Relaxed structures: R-3m AgInO2(01-12) on Pm-3m SrTiO3(110)

3 cells of AgInO2(01-12) on 3 of SrTiO3(110), with [01-1-1] along [1-11]; the film is strained by +2.7% and −2.7% in the plane and −0.3% along its normal. The learned potential PET-MAD placed the film on the substrate, for up to three pairs of terminations. DFT then relaxed up to 6 Å on each side of the interface, with the rest of the substrate held and the rest of the film rigid, and the same atoms of each slab alone.

The interface (27 Ag, 27 In, 117 O, 21 Sr and 21 Ti atoms), relaxed in r2SCAN+rVV10:
213
Lattice="3.902 5.5182 0 -7.804 5.5182 0 0 0 56" pbc="T T F"
O -5.85 4.438 6.654
O -1.948 4.438 6.654
O 1.954 4.438 6.654
O 0.002 2.602 7.56
O -3.9 8.12 7.56
O 0.002 8.12 7.56
Sr 0.002 0.075 7.736
Ti -1.95 3.034 7.683
Ti 1.952 3.034 7.683
Sr -3.901 5.593 7.736
Sr 0.001 5.593 7.736
Ti -1.95 8.552 7.683
O -5.852 6.721 8.973
O -1.95 6.721 8.973
O 1.952 6.721 8.973
O -1.952 3.964 9.233
O 1.951 3.964 9.233
O -1.952 9.482 9.233
Sr -3.901 2.793 10.506
Sr 0.001 2.793 10.506
O -3.902 5.501 10.468
O 0 5.502 10.468
Ti -5.851 5.583 10.46
Ti -1.949 5.583 10.46
Ti 1.953 5.583 10.46
Sr -3.901 8.312 10.506
O -3.902 11.02 10.468
O -1.951 1.38 11.853
O -5.853 4.139 11.853
O -1.951 4.139 11.853
O 1.951 4.139 11.853
O -5.853 6.898 11.853
O -1.951 6.898 11.853
Sr 0 0 13.232
O -3.902 2.759 13.232
Ti -1.951 2.759 13.232
O 0 2.759 13.232
Ti 1.951 2.759 13.232
Sr -3.902 5.518 13.232
Sr 0 5.518 13.232
O -3.902 8.277 13.232
Ti -1.951 8.277 13.232
O -1.951 1.38 14.612
O -5.853 4.139 14.612
O -1.951 4.139 14.612
O 1.951 4.139 14.612
O -5.853 6.898 14.612
O -1.951 6.898 14.612
O 0 0 15.992
Sr -3.902 2.759 15.992
Sr 0 2.759 15.992
Ti -5.853 5.518 15.992
O -3.902 5.518 15.992
Ti -1.951 5.518 15.992
O 0 5.518 15.992
Ti 1.951 5.518 15.992
Sr -3.902 8.277 15.992
O -1.951 1.38 17.371
O -5.853 4.139 17.371
O -1.951 4.139 17.371
O 1.951 4.139 17.371
O -5.853 6.898 17.371
O -1.951 6.898 17.371
Sr 0 0 18.751
O -3.902 2.759 18.751
Ti -1.951 2.759 18.751
O 0 2.759 18.751
Ti 1.951 2.759 18.751
Sr -3.902 5.518 18.751
Sr 0 5.518 18.751
O -3.902 8.277 18.751
Ti -1.951 8.277 18.751
O -1.923 4.104 20.128
O 1.942 4.146 20.109
O 1.891 6.88 20.143
O -1.979 9.669 20.07
O -5.846 6.926 20.158
O -1.907 6.882 20.185
O -3.918 5.507 21.424
Sr -3.876 8.252 21.378
Sr -0.005 8.277 21.446
O 0.005 0.073 21.46
Sr 0.022 2.797 21.461
Ti -5.834 5.566 21.526
Ti 1.97 5.591 21.513
Ti -1.97 5.501 21.596
O 0.006 5.383 21.655
O -1.963 9.441 22.715
O 2.263 4.017 22.788
O -2.219 3.997 22.855
O 1.922 6.846 22.941
O -5.83 6.743 22.993
O -1.986 6.738 23.011
O 0.128 2.857 24.123
Sr -0.011 0.286 24.182
Ti -2.152 8.381 24.218
Ti 2.1 3.021 24.263
Sr 0.136 5.736 24.349
Ti -1.679 3.019 24.404
Sr -3.981 5.346 24.429
O -3.979 7.83 24.572
O -0.443 8.071 24.869
O -2.356 9.869 25.213
O 2.074 4.421 25.4
O -1.729 4.495 25.414
O -2.039 1.79 25.786
O -7.131 6.435 26.685
O -4.163 4.673 26.923
In 0.144 8.109 27.058
In 2.563 5.868 27.174
In -6.278 4.561 27.3
Ag -5.895 7.974 27.428
Ag -0.847 4.263 27.522
Ag -3.069 6.293 27.55
O 0.518 6.048 27.752
O -1.892 7.988 27.751
O -4.499 9.539 27.881
O -0.972 1.029 29.276
O -3.456 2.903 29.288
O -6.117 4.797 29.446
Ag 0.179 2.701 29.853
Ag -2.354 4.55 29.937
In 0.875 6.39 29.877
In -1.655 8.276 29.887
In -4.314 10.061 29.932
Ag -4.944 6.423 29.994
O 1.372 4.339 30.465
O -1.201 6.22 30.469
O -3.745 8.044 30.489
O 1.151 6.766 32.023
O -1.45 8.606 32.023
O -4.052 10.445 32.023
Ag -1.57 2.894 32.608
Ag -4.172 4.734 32.608
In 1.68 4.735 32.605
Ag -6.773 6.573 32.608
In -0.921 6.575 32.605
In -3.523 8.414 32.605
O -0.393 4.545 33.188
O -2.995 6.384 33.188
O -5.596 8.223 33.188
O 1.968 5.163 34.731
O -0.633 7.003 34.731
O -3.234 8.842 34.731
Ag -0.753 1.291 35.315
Ag -3.354 3.13 35.315
Ag -5.955 4.97 35.315
In -0.104 4.972 35.313
In -2.705 6.811 35.313
In -5.306 8.65 35.313
O 0.424 2.941 35.896
O -2.177 4.781 35.896
O -4.779 6.62 35.896
O 0.184 5.4 37.439
O -2.417 7.239 37.439
O -5.018 9.079 37.439
In 0.714 3.368 38.021
In -1.888 5.208 38.021
In -4.489 7.047 38.021
Ag 1.365 7.046 38.023
Ag -1.236 8.885 38.023
Ag -3.837 10.724 38.023
O -1.36 3.178 38.604
O -3.961 5.017 38.604
O -6.562 6.857 38.604
O 1.002 3.797 40.147
O -1.599 5.636 40.147
O -4.201 7.476 40.147
In -1.07 3.605 40.729
In -3.672 5.444 40.729
Ag 2.183 5.443 40.731
In -6.273 7.284 40.729
Ag -0.419 7.282 40.731
Ag -3.02 9.121 40.731
O -0.542 1.575 41.312
O -3.144 3.414 41.312
O -5.745 5.253 41.312
O -0.782 4.033 42.855
O -3.383 5.872 42.855
O -5.985 7.712 42.855
In -0.253 2.002 43.437
In -2.854 3.841 43.437
In -5.455 5.681 43.437
Ag 0.399 5.679 43.439
Ag -2.203 7.518 43.439
Ag -4.804 9.358 43.439
O -2.326 1.811 44.02
O -4.928 3.651 44.02
O -7.529 5.49 44.02
O 0.008 2.364 45.578
O -2.593 4.203 45.578
O -5.194 6.043 45.578
Ag 1.182 4.018 46.062
Ag -1.419 5.857 46.062
Ag -4.021 7.697 46.062
In -2.064 2.19 46.153
In -4.666 4.03 46.153
In -7.267 5.869 46.153
O 2.344 5.666 46.602
O -0.257 7.505 46.602
O -2.858 9.345 46.602
O -1.885 2.447 48.351
O -4.486 4.286 48.351
O -7.087 6.126 48.351
Ag -0.671 4.162 48.712
In 2.471 5.846 48.748
Ag -3.272 6.001 48.712
In -0.13 7.686 48.748
Ag -5.874 7.841 48.712
In -2.731 9.525 48.748
O 0.486 5.798 49.344
O -2.115 7.637 49.344
O -4.716 9.477 49.344

The strained slab of R-3m AgInO2(01-12) alone (27 Ag, 27 In and 54 O atoms), relaxed in r2SCAN+rVV10:
108
Lattice="3.902 5.5182 0 -7.804 5.5182 0 0 0 35.84" pbc="T T F"
O -1.631 2.834 6.609
O -4.232 4.673 6.609
O -6.833 6.513 6.609
In -1.018 0.942 7.192
In -3.619 2.782 7.192
Ag -0.475 4.468 7.237
In -6.22 4.621 7.192
Ag -3.077 6.307 7.237
Ag -5.678 8.147 7.237
O 0.736 6.182 7.585
O -1.865 8.021 7.585
O -4.466 9.861 7.585
O -0.89 1.124 9.331
O -3.491 2.963 9.33
O -6.092 4.802 9.331
In 0.918 6.439 9.788
In -1.683 8.278 9.788
In -4.285 10.117 9.788
Ag 0.273 2.766 9.879
Ag -2.329 4.606 9.879
Ag -4.929 6.444 9.879
O 1.443 4.421 10.354
O -1.159 6.261 10.354
O -3.76 8.1 10.354
O 1.173 6.81 11.921
O -1.429 8.649 11.921
O -4.03 10.489 11.921
Ag -1.548 2.938 12.505
Ag -4.15 4.777 12.505
In 1.702 4.779 12.503
Ag -6.751 6.616 12.505
In -0.899 6.618 12.503
In -3.501 8.458 12.503
O -0.371 4.588 13.086
O -2.973 6.427 13.086
O -5.574 8.267 13.086
O 1.99 5.207 14.629
O -0.611 7.046 14.629
O -3.212 8.886 14.629
Ag -0.731 1.335 15.213
Ag -3.332 3.174 15.213
Ag -5.934 5.013 15.213
In -0.082 5.015 15.211
In -2.683 6.854 15.211
In -5.285 8.694 15.211
O 0.446 2.985 15.794
O -2.155 4.824 15.794
O -4.757 6.664 15.794
O 0.206 5.443 17.336
O -2.395 7.283 17.336
O -4.996 9.122 17.336
In 0.736 3.412 17.918
In -1.866 5.252 17.918
In -4.467 7.091 17.918
Ag 1.387 7.089 17.92
Ag -1.214 8.928 17.92
Ag -3.815 10.768 17.92
O -1.338 3.221 18.501
O -3.939 5.061 18.501
O -6.54 6.9 18.501
O 1.024 3.84 20.044
O -1.578 5.679 20.044
O -4.179 7.519 20.044
In -1.048 3.648 20.626
In -3.65 5.488 20.626
Ag 2.205 5.486 20.628
In -6.251 7.327 20.626
Ag -0.397 7.325 20.628
Ag -2.998 9.165 20.628
O -0.52 1.618 21.209
O -3.122 3.458 21.209
O -5.723 5.297 21.209
O -0.76 4.077 22.752
O -3.361 5.916 22.752
O -5.963 7.755 22.752
In -0.231 2.045 23.334
In -2.832 3.885 23.334
In -5.433 5.724 23.334
Ag 0.421 5.722 23.336
Ag -2.18 7.562 23.336
Ag -4.782 9.401 23.336
O -2.304 1.854 23.917
O -4.905 3.694 23.917
O -7.507 5.533 23.917
O 0.03 2.407 25.476
O -2.571 4.247 25.476
O -5.172 6.086 25.476
In -2.042 2.234 26.05
In -4.644 4.073 26.05
Ag 1.204 4.061 25.959
In -7.245 5.912 26.05
Ag -1.398 5.901 25.959
Ag -3.999 7.74 25.959
O 2.366 5.709 26.5
O -0.235 7.549 26.5
O -2.836 9.388 26.5
O -1.863 2.49 28.248
O -4.464 4.33 28.248
O -7.066 6.169 28.248
Ag -0.649 4.205 28.61
In 2.494 5.89 28.645
Ag -3.25 6.045 28.61
In -0.108 7.729 28.645
Ag -5.852 7.884 28.61
In -2.709 9.569 28.645
O 0.508 5.841 29.242
O -2.093 7.681 29.242
O -4.694 9.52 29.242
